Relaxed structures from a DFT study of the aqueous equilibrium [Bi(NH3)4(H2O)4]³⁺ + NH3 ⇌ [Bi(NH3)5(H2O)3]³⁺ + H2O

They can include metastable forms and fragments. Learned potentials proposed many of the starting structures.

A dissolved species (1 Bi, 19 H, 5 N and 2 O atoms, charge +3, singlet), relaxed in B3LYP-D4 in a continuum of water:
27
pbc="F F F"
Bi 0.208 0.277 -0.141
N -0.02 1.435 2.06
H 0.636 1.11 2.777
H -0.966 1.336 2.44
H 0.148 2.436 1.92
N 0.545 -1.534 1.396
H 1.536 -1.681 1.614
H 0.061 -1.376 2.286
H 0.187 -2.414 1.012
N -2.062 -0.674 0.191
H -2.352 -0.663 1.174
H -2.743 -0.122 -0.337
H -2.125 -1.641 -0.139
N 0.973 -1.627 -1.625
H 1.742 -2.181 -1.236
H 0.204 -2.271 -1.832
H 1.295 -1.242 -2.517
N 2.686 0.541 0.381
H 3.019 1.426 -0.012
H 2.892 0.559 1.384
H 3.251 -0.206 -0.033
O -1.445 2.521 -0.525
O -1.219 0.621 -2.605
H -1.713 2.163 -1.392
H -2.258 2.543 0.003
H -1.825 -0.093 -2.861
H -0.655 0.758 -3.383

A dissolved species (1 Bi, 17 H, 5 N and 1 O atoms, charge +3, singlet), relaxed in B3LYP-D4 in a continuum of water:
24
pbc="F F F"
Bi 0.548 -0.172 0.185
N 0.697 -2.325 -1.177
H -0.19 -2.833 -1.244
H 1.377 -2.955 -0.742
H 1.019 -2.145 -2.133
N -1.405 -1.187 1.295
H -1.831 -1.937 0.741
H -2.138 -0.501 1.499
H -1.107 -1.593 2.186
N -0.438 1.982 0.865
H -0.576 2.631 0.084
H 0.191 2.434 1.534
H -1.344 1.864 1.33
N -1.135 0.065 -1.484
H -1.618 0.968 -1.438
H -1.851 -0.664 -1.408
H -0.728 -0.012 -2.423
N 1.689 1.26 -1.579
H 1.924 0.711 -2.411
H 2.566 1.63 -1.201
H 1.129 2.061 -1.888
O 1.01 -0.075 2.902
H 0.355 0.423 3.418
H 1.854 0.369 3.087

A dissolved species (1 Bi, 15 H and 5 N atoms, charge +3, singlet), relaxed in B3LYP-D4 in a continuum of water:
21
pbc="F F F"
Bi 0.811 -0.417 0.17
N 1.091 0.398 -2.165
H 0.282 0.2 -2.762
H 1.259 1.409 -2.199
H 1.904 -0.062 -2.585
N -0.494 -0.996 2.215
H -0.563 -0.203 2.86
H -0.015 -1.754 2.711
H -1.447 -1.314 2.012
N 1.346 1.862 1.069
H 1.219 2.603 0.371
H 0.774 2.104 1.884
H 2.327 1.884 1.365
N -0.563 -2.165 -0.928
H -0.952 -1.862 -1.826
H 0.028 -2.982 -1.112
H -1.345 -2.478 -0.344
N -1.177 0.792 -0.149
H -1.529 1.165 0.74
H -1.927 0.223 -0.557
H -1.029 1.593 -0.772

A dissolved species (1 Bi, 15 H and 5 N atoms, charge +3, singlet), relaxed in B3LYP-D4 in a continuum of water:
21
pbc="F F F"
Bi 0.246 -0.674 0.59
N 0.634 -1.86 -1.585
H 1.238 -1.335 -2.226
H 1.09 -2.758 -1.399
H -0.242 -2.057 -2.079
N -0.243 1.259 2.068
H 0.273 2.106 1.808
H -1.239 1.498 2.085
H 0.029 1.017 3.026
N -0.462 0.882 -1.019
H -0.901 1.707 -0.598
H -1.151 0.461 -1.653
H 0.317 1.214 -1.6
N -2.228 -1.005 0.522
H -2.756 -0.136 0.65
H -2.501 -1.643 1.276
H -2.534 -1.426 -0.361
N 2.362 0.557 0.164
H 2.746 0.352 -0.764
H 3.06 0.265 0.855
H 2.263 1.575 0.239

A dissolved species (1 Bi, 17 H, 5 N and 1 O atoms, charge +3, singlet), relaxed in B3LYP-D4 in a continuum of water:
24
pbc="F F F"
Bi -0.297 -0.507 -0.056
N -0.743 -0.623 2.43
H -1.677 -1.014 2.586
H -0.073 -1.238 2.9
H -0.71 0.286 2.902
N 0.683 0.488 -2.106
H 0.223 0.083 -2.926
H 0.55 1.503 -2.15
H 1.687 0.304 -2.192
N 1.724 -2.066 0.135
H 1.458 -3.004 -0.175
H 2.059 -2.148 1.099
H 2.517 -1.768 -0.441
N 1.445 0.865 0.815
H 1.734 0.549 1.746
H 1.173 1.85 0.901
H 2.277 0.835 0.217
N -1.533 1.606 0.205
H -1.305 2.114 1.065
H -2.535 1.395 0.227
H -1.373 2.244 -0.581
O -2.431 -0.559 -1.805
H -2.448 0.167 -2.449
H -2.405 -1.364 -2.347

A dissolved species with 12 outer waters (1 Bi, 43 H, 5 N and 14 O atoms, charge +3, singlet), relaxed in B3LYP-D4 in a continuum of water:
63
pbc="F F F"
Bi 0.799 1.008 -1.05
N -0.281 1.465 1.128
H 0.309 1.225 1.932
H -1.16 0.952 1.222
H -0.501 2.462 1.181
N 2.169 -0.269 0.391
H 2.233 0.172 1.316
H 1.797 -1.216 0.545
H 3.119 -0.334 -0.003
N -0.627 -0.984 -0.988
H -0.204 -1.737 -0.432
H -1.546 -0.786 -0.58
H -0.779 -1.322 -1.94
N 2.17 -0.441 -2.653
H 3.16 -0.433 -2.38
H 1.859 -1.415 -2.669
H 2.098 -0.081 -3.608
N 2.469 2.749 -0.148
H 1.974 3.648 -0.21
H 2.765 2.612 0.822
H 3.313 2.807 -0.723
O -1.316 2.874 -1.496
O -0.718 1.134 -3.528
H -1.388 2.402 -2.353
H -2.117 2.653 -0.969
H -1.205 0.298 -3.752
H -0.268 1.407 -4.34
O -4.053 -1.312 -2.153
H -4.413 -2.205 -2.042
H -3.793 -1.027 -1.247
O 0.321 4.848 -0.462
H 0.268 5.654 -0.996
H -0.277 4.206 -0.908
O -2.115 -1.12 -4.058
H -2.799 -1.244 -3.351
H -1.614 -1.949 -4.082
O 1.652 0.523 3.328
H 1.962 -0.416 3.423
H 2.266 1.06 3.851
O 0.627 -2.653 1.267
H 0.49 -3.609 1.076
H -0.219 -2.32 1.667
O -1.638 -1.624 2.346
H -2.188 -1.15 1.688
H -1.422 -0.962 3.045
O -3.44 2.277 0.183
H -3.315 2.75 1.022
H -4.31 2.565 -0.137
O 2.261 -2.12 3.399
H 3.177 -2.332 3.166
H 1.723 -2.396 2.613
O 4.769 -0.231 -1.061
H 5.449 -0.914 -0.949
H 5.254 0.608 -1.005
O -3.379 -0.454 0.429
H -4.193 -0.706 0.893
H -3.408 0.533 0.384
O -0.893 0.144 4.346
H 0.021 0.373 4.053
H -1.381 0.981 4.324
O 0.346 -5.366 0.716
H 0.724 -5.602 -0.146
H -0.578 -5.657 0.662

A dissolved species with 12 outer waters (1 Bi, 41 H, 5 N and 13 O atoms, charge +3, singlet), relaxed in B3LYP-D4 in a continuum of water:
60
pbc="F F F"
Bi 1.597 -0.629 0.255
N 2.091 -2.926 -0.609
H 1.42 -3.272 -1.3
H 2.069 -3.543 0.216
H 3.023 -2.99 -1.028
N -0.34 -1.98 1.137
H -0.579 -2.783 0.549
H -1.18 -1.404 1.224
H -0.103 -2.336 2.066
N 0.936 1.789 0.043
H 1.2 2.188 -0.867
H 1.402 2.323 0.78
H -0.07 1.922 0.167
N 0.024 -0.606 -1.453
H -0.92 -0.483 -1.05
H 0.029 -1.473 -2.01
H 0.176 0.173 -2.101
N 3.015 -0.052 -1.72
H 3.05 -0.811 -2.404
H 3.976 0.134 -1.423
H 2.663 0.79 -2.201
O 0.796 0.302 2.759
H -0.135 0.617 2.628
H 1.335 1.109 2.931
O -2.518 0.005 -0.14
H -3.336 -0.509 -0.21
H -2.676 0.838 -0.652
O 2.38 2.527 3.174
H 1.914 3.376 3.113
H 3.101 2.599 2.529
O 1.798 -2.023 3.781
H 1.377 -1.179 3.486
H 1.407 -2.218 4.646
O -2.563 2.414 -1.406
H -3.401 2.801 -1.702
H -2.289 2.943 -0.611
O -1.883 3.622 0.938
H -1.017 4.056 0.968
H -1.788 2.812 1.498
O -0.076 -2.881 -3.304
H 0.68 -3.184 -3.831
H -0.6 -3.68 -3.135
O 2.037 -4.21 2.098
H 1.272 -4.783 2.259
H 1.904 -3.438 2.698
O 1.681 2.364 -2.822
H 0.768 2.17 -3.158
H 2.009 3.099 -3.36
O -1.719 1.197 2.226
H -2.079 0.699 1.456
H -2.361 1.071 2.964
O -0.865 1.785 -3.553
H -1.106 0.884 -3.869
H -1.465 1.986 -2.801
O -3.421 0.924 4.377
H -4.36 1.038 4.161
H -3.374 0.049 4.794
O -1.467 -0.747 -4.552
H -1.025 -1.52 -4.138
H -2.414 -0.949 -4.509

A dissolved species with 12 outer waters (1 Bi, 45 H, 5 N and 15 O atoms, charge +3, singlet), relaxed in B3LYP-D4 in a continuum of water:
66
pbc="F F F"
Bi 0.047 -0.399 0.083
N -0.225 1.069 2.08
H -0.271 0.552 2.967
H -1.08 1.622 1.999
H 0.555 1.73 2.122
N -0.03 -2.083 1.822
H 0.891 -2.502 1.974
H -0.351 -1.712 2.731
H -0.662 -2.84 1.549
N -2.449 -0.718 0.611
H -2.677 -0.626 1.603
H -2.987 -0.014 0.103
H -2.782 -1.633 0.298
N 1.173 -2.521 -0.861
H 1.913 -2.905 -0.268
H 0.482 -3.261 -1.005
H 1.59 -2.316 -1.77
N 2.364 -0.149 0.989
H 2.532 0.857 1.116
H 2.527 -0.608 1.888
H 3.053 -0.502 0.317
O -1.127 2.04 -0.744
O -1.277 -1.176 -2.227
H -1.817 1.772 -1.394
H -1.582 2.594 -0.062
H -1.872 -1.958 -2.129
H -0.631 -1.356 -2.945
O 1.658 0.477 -2.026
H 2.577 0.157 -1.861
H 1.664 1.456 -1.924
O -5.003 -0.895 -1.905
H -4.357 -0.172 -2.085
H -5.423 -0.657 -1.064
O 2.139 2.969 1.232
H 1.907 3.072 0.275
H 3.008 3.387 1.332
O -2.165 3.697 1.153
H -1.36 4.024 1.629
H -2.741 3.334 1.842
O 0.862 -1.165 -4
H 0.694 -0.761 -4.865
H 1.145 -0.424 -3.404
O 1.361 -1.446 6.2
H 2.115 -0.836 6.168
H 1.749 -2.319 6.028
O 3.337 -2.414 -3.723
H 2.438 -2.059 -3.919
H 3.203 -3.356 -3.536
O -3.225 -2.989 -1.678
H -3.462 -3.696 -2.296
H -3.943 -2.313 -1.762
O 4.017 -0.834 -1.577
H 3.862 -1.458 -2.33
H 4.861 -0.4 -1.771
O -2.941 0.894 -2.478
H -2.302 0.131 -2.522
H -2.994 1.25 -3.378
O -0.621 -0.781 4.396
H 0.071 -1.019 5.057
H -1.459 -0.79 4.881
O 1.247 3.083 -1.352
H 1.239 3.886 -1.893
H 0.298 2.82 -1.211
O 0.155 4.607 2.292
H 0.186 4.542 3.258
H 0.895 4.036 1.972
